Relaxed point defects in ZnBe3Te4 (R3m)

Each is one defect in a periodic cell, named by the atoms that it adds and removes. Nearby atoms may have rearranged, and its site needn't be the most stable one. Unless it was free, the lattice is the bulk crystal's, which may come from another functional.

One Zn vacancy (Be24Te32Zn7, net moment 0.8 μB), relaxed in r2SCAN+rVV10:
63
Lattice="2.0323 -10.56 0 -6.0968 -24.64 0 2.0323 -15.2533 -13.3175" pbc="T T T"
Zn -2.092 -43.301 -13.301
Zn -0.119 -39.897 -13.302
Zn 0.005 -32.851 -13.292
Zn 2.031 -29.262 -13.314
Zn 0.132 -25.863 -13.3
Zn 2.142 -22.391 -13.302
Te 2.033 -15.255 -10.789
Te -2.045 -43.398 -10.686
Te -2.032 -36.385 -10.693
Te 0.005 -32.856 -10.684
Te -2.05 -29.33 -10.687
Te 2.038 -29.326 -10.69
Te 0.021 -25.818 -10.687
Te 2.047 -22.31 -10.687
Be -2.103 -38.761 -9.914
Be -4.058 -35.198 -9.919
Be 0.006 -35.215 -9.921
Be -2.04 -31.675 -9.916
Be -0.004 -28.166 -9.915
Be 2.106 -24.684 -9.911
Be 0.014 -21.117 -9.921
Be 2.028 -17.519 -9.912
Te -2.033 -38.724 -7.453
Te -4.06 -35.201 -7.464
Te -2.032 -31.679 -7.463
Te -0.004 -28.159 -7.457
Te -2.024 -24.644 -7.465
Te 0.005 -21.12 -7.464
Te 2.03 -17.598 -7.453
Te 0.005 -14.083 -7.455
Be -4.061 -37.555 -6.673
Be -2.025 -34.028 -6.683
Be -4.069 -30.511 -6.662
Be 0 -30.506 -6.674
Be -2.042 -26.989 -6.663
Be 0.012 -23.47 -6.671
Be 2.037 -19.942 -6.672
Be 0 -16.425 -6.667
Te -2.022 -34.025 -4.239
Te -4.063 -30.519 -4.208
Te -2.044 -26.98 -4.206
Te 0.011 -23.462 -4.217
Te -2.034 -19.943 -4.222
Te -0.006 -16.426 -4.215
Te 2.035 -12.912 -4.228
Te 0.009 -9.392 -4.226
Be -4.052 -32.867 -3.394
Be -2.041 -29.329 -3.433
Be -4.079 -25.801 -3.399
Be -2.025 -22.295 -3.443
Be 0.009 -18.779 -3.442
Be 2.036 -15.259 -3.434
Be -2.042 -15.246 -3.434
Be 0.01 -11.739 -3.394
Te -4.011 -33.122 -0.981
Te -4.304 -25.665 -0.981
Te -1.991 -22.272 -1.002
Te 0.021 -18.788 -1.004
Te -4.114 -18.746 -0.993
Te -2.079 -15.22 -0.995
Te 0.239 -11.64 -0.981
Te -0.002 -4.741 -0.995
Zn -4.117 -21.152 0
